Relaxed structures: Pm-3m LiTl(110) on Pnma NiSi(001)

6 cells of LiTl(110) on 6 of NiSi(001), with [1-10] along [010]; the film is strained by +2.9% and −0.7% in the plane and +0.1% along its normal. The learned potential PET-MAD placed the film on the substrate, for up to three pairs of terminations. DFT then relaxed up to 6 Å on each side of the interface, with the rest of the substrate held and the rest of the film rigid, and the same atoms of each slab alone.

The interface (30 Li, 60 Ni, 60 Si and 30 Tl atoms), relaxed in r2SCAN+rVV10:
180
Lattice="9.9855 0 0 0 10.218 0 0 0 38.4" pbc="T T F"
Si 2.498 0.936 7.094
Si 5.826 0.936 7.094
Si 9.155 0.936 7.094
Si 2.498 6.045 7.094
Si 5.826 6.045 7.094
Si 9.155 6.045 7.094
Ni 0.832 2.421 7.511
Ni 4.16 2.421 7.511
Ni 7.489 2.421 7.511
Ni 0.832 7.53 7.511
Ni 4.16 7.53 7.511
Ni 7.489 7.53 7.511
Ni 0.833 5.022 8.173
Ni 4.161 5.022 8.173
Ni 7.49 5.022 8.173
Ni 0.833 10.131 8.173
Ni 4.161 10.131 8.173
Ni 7.49 10.131 8.173
Si 2.496 3.463 8.648
Si 5.825 3.463 8.648
Si 9.153 3.463 8.648
Si 2.496 8.572 8.648
Si 5.825 8.572 8.648
Si 9.153 8.572 8.648
Si 0.832 1.612 9.665
Si 4.161 1.612 9.665
Si 7.489 1.612 9.665
Si 0.832 6.721 9.665
Si 4.161 6.721 9.665
Si 7.489 6.721 9.665
Ni 2.496 0.024 10.22
Ni 5.825 0.024 10.22
Ni 9.153 0.024 10.22
Ni 2.496 5.133 10.22
Ni 5.825 5.133 10.22
Ni 9.153 5.133 10.22
Ni 2.496 2.599 10.881
Ni 5.825 2.599 10.881
Ni 9.153 2.599 10.881
Ni 2.496 7.708 10.881
Ni 5.825 7.708 10.881
Ni 9.153 7.708 10.881
Si 0.833 4.193 11.478
Si 4.161 4.193 11.478
Si 7.49 4.193 11.478
Si 0.833 9.302 11.478
Si 4.161 9.302 11.478
Si 7.49 9.302 11.478
Si 2.496 0.914 12.392
Si 5.825 0.914 12.392
Si 9.153 0.914 12.392
Si 2.496 6.023 12.392
Si 5.825 6.023 12.392
Si 9.153 6.023 12.392
Ni 0.832 2.513 12.981
Ni 4.161 2.513 12.981
Ni 7.489 2.513 12.981
Ni 0.832 7.622 12.981
Ni 4.161 7.622 12.981
Ni 7.489 7.622 12.981
Ni 0.832 5.068 13.663
Ni 4.161 5.068 13.663
Ni 7.489 5.068 13.663
Ni 0.832 10.177 13.663
Ni 4.161 10.177 13.663
Ni 7.489 10.177 13.663
Si 2.496 3.469 14.252
Si 5.825 3.469 14.252
Si 9.153 3.469 14.252
Si 2.496 8.578 14.252
Si 5.825 8.578 14.252
Si 9.153 8.578 14.252
Si 0.842 1.628 15.163
Si 4.145 1.644 15.213
Si 7.492 1.635 15.185
Si 0.848 6.75 15.22
Si 4.152 6.742 15.158
Si 7.483 6.739 15.178
Ni 9.148 0.026 15.735
Ni 5.813 5.138 15.719
Ni 2.515 0.032 15.798
Ni 5.811 0.044 15.811
Ni 2.49 5.141 15.803
Ni 9.17 5.161 15.811
Ni 5.844 2.54 16.447
Ni 9.195 2.628 16.388
Ni 5.792 7.741 16.399
Ni 2.427 2.578 16.459
Ni 2.572 7.68 16.462
Ni 9.116 7.658 16.453
Si 4.155 4.12 17.02
Si 7.486 4.18 17.014
Si 0.836 9.251 17.003
Si 0.835 4.263 17.104
Si 7.481 9.287 17.054
Si 4.163 9.357 17.107
Si 5.751 6.005 17.825
Si 9.222 0.918 17.852
Si 2.315 0.938 18.108
Si 5.934 0.947 18.147
Si 2.688 6.046 18.136
Si 9.005 6.065 18.159
Ni 0.887 7.543 18.427
Ni 4.07 2.423 18.497
Ni 7.72 2.503 18.494
Ni 0.672 2.599 18.579
Ni 7.244 7.604 18.566
Ni 4.351 7.685 18.605
Ni 4.428 4.901 19.217
Ni 7.161 4.971 19.206
Ni 0.864 5.142 19.204
Ni 0.59 10.043 19.199
Ni 7.779 10.107 19.211
Ni 4.09 10.208 19.207
Si 5.875 3.112 19.595
Si 2.532 3.66 19.597
Si 9.125 8.3 19.604
Si 2.461 8.697 19.555
Si 9.053 3.898 19.776
Si 5.902 9.053 19.811
Li 9.096 1.488 20.677
Li 8.554 6.139 21.13
Tl 5.644 6.614 21.073
Li 4.006 2.233 21.299
Tl 1.13 7.161 21.473
Tl 1.591 0.514 21.608
Li 3.275 5.31 21.615
Li 4.005 8.899 21.667
Tl 6.478 0.667 21.774
Tl 0.856 3.764 21.866
Li 8.728 9.121 21.898
Tl 6.757 3.911 22.03
Tl 3.855 0.491 24.021
Li 1.417 2.133 24.108
Li 1.358 5.617 24.142
Li 6.335 5.71 24.135
Tl 8.807 7.273 24.143
Li 6.322 8.948 24.102
Li 1.334 8.977 24.134
Tl 8.874 0.558 24.153
Li 6.318 2.135 24.225
Tl 3.894 3.879 24.152
Tl 3.825 7.26 24.15
Tl 8.864 3.894 24.339
Tl 1.36 0.481 26.652
Tl 6.353 0.481 26.652
Li 3.857 2.184 26.652
Li 8.849 2.184 26.652
Tl 1.36 3.887 26.652
Tl 6.353 3.887 26.652
Li 3.857 5.59 26.652
Li 8.849 5.59 26.652
Tl 1.36 7.293 26.652
Tl 6.353 7.293 26.652
Li 3.857 8.996 26.652
Li 8.849 8.996 26.652
Li 1.357 2.183 28.954
Li 6.35 2.183 28.954
Li 1.357 5.588 28.954
Li 6.35 5.588 28.954
Li 1.357 8.995 28.954
Li 6.35 8.995 28.954
Tl 3.854 0.478 29.132
Tl 8.847 0.478 29.132
Tl 3.854 3.884 29.132
Tl 8.847 3.884 29.132
Tl 3.854 7.29 29.132
Tl 8.847 7.29 29.132
Tl 1.34 0.472 31.4
Tl 6.332 0.472 31.4
Tl 1.34 3.878 31.4
Tl 6.332 3.878 31.4
Tl 1.34 7.284 31.4
Tl 6.332 7.284 31.4
Li 3.84 2.18 31.506
Li 8.832 2.18 31.506
Li 3.84 5.586 31.506
Li 8.832 5.586 31.506
Li 3.84 8.992 31.506
Li 8.832 8.992 31.506

The strained slab of Pm-3m LiTl(110) alone (30 Li and 30 Tl atoms), relaxed in r2SCAN+rVV10:
60
Lattice="9.9855 0 0 0 10.218 0 0 0 23.04" pbc="T T F"
Li 3.821 2.172 6.662
Li 8.811 2.164 6.67
Li 3.818 5.574 6.684
Li 8.811 5.571 6.658
Li 3.821 8.971 6.665
Li 8.812 8.974 6.664
Tl 1.325 0.454 6.768
Tl 6.312 0.455 6.767
Tl 1.322 3.861 6.772
Tl 6.313 3.866 6.77
Tl 1.316 7.272 6.767
Tl 6.32 7.267 6.761
Tl 3.837 0.462 9.048
Tl 8.827 0.46 9.047
Tl 8.826 3.874 9.048
Tl 3.842 7.272 9.045
Tl 8.828 7.271 9.047
Tl 3.833 3.86 9.054
Li 1.335 2.164 9.222
Li 6.337 2.169 9.22
Li 1.353 5.574 9.218
Li 6.333 5.576 9.221
Li 1.346 8.979 9.224
Li 6.343 8.977 9.221
Tl 1.358 0.464 11.527
Tl 6.351 0.464 11.527
Li 3.854 2.167 11.527
Li 8.847 2.167 11.527
Tl 1.358 3.87 11.527
Tl 6.351 3.87 11.527
Li 3.854 5.573 11.527
Li 8.847 5.573 11.527
Tl 1.358 7.276 11.527
Tl 6.351 7.276 11.527
Li 3.854 8.979 11.527
Li 8.847 8.979 11.527
Li 1.354 2.165 13.829
Li 6.347 2.165 13.829
Li 1.354 5.571 13.829
Li 6.347 5.571 13.829
Li 1.354 8.977 13.829
Li 6.347 8.977 13.829
Tl 3.851 0.46 14.007
Tl 8.844 0.46 14.007
Tl 3.851 3.866 14.007
Tl 8.844 3.866 14.007
Tl 3.851 7.272 14.007
Tl 8.844 7.272 14.007
Tl 1.337 0.455 16.275
Tl 6.33 0.455 16.275
Tl 1.337 3.861 16.275
Tl 6.33 3.861 16.275
Tl 1.337 7.267 16.275
Tl 6.33 7.267 16.275
Li 3.837 2.162 16.382
Li 8.83 2.162 16.382
Li 3.837 5.568 16.382
Li 8.83 5.568 16.382
Li 3.837 8.974 16.382
Li 8.83 8.974 16.382
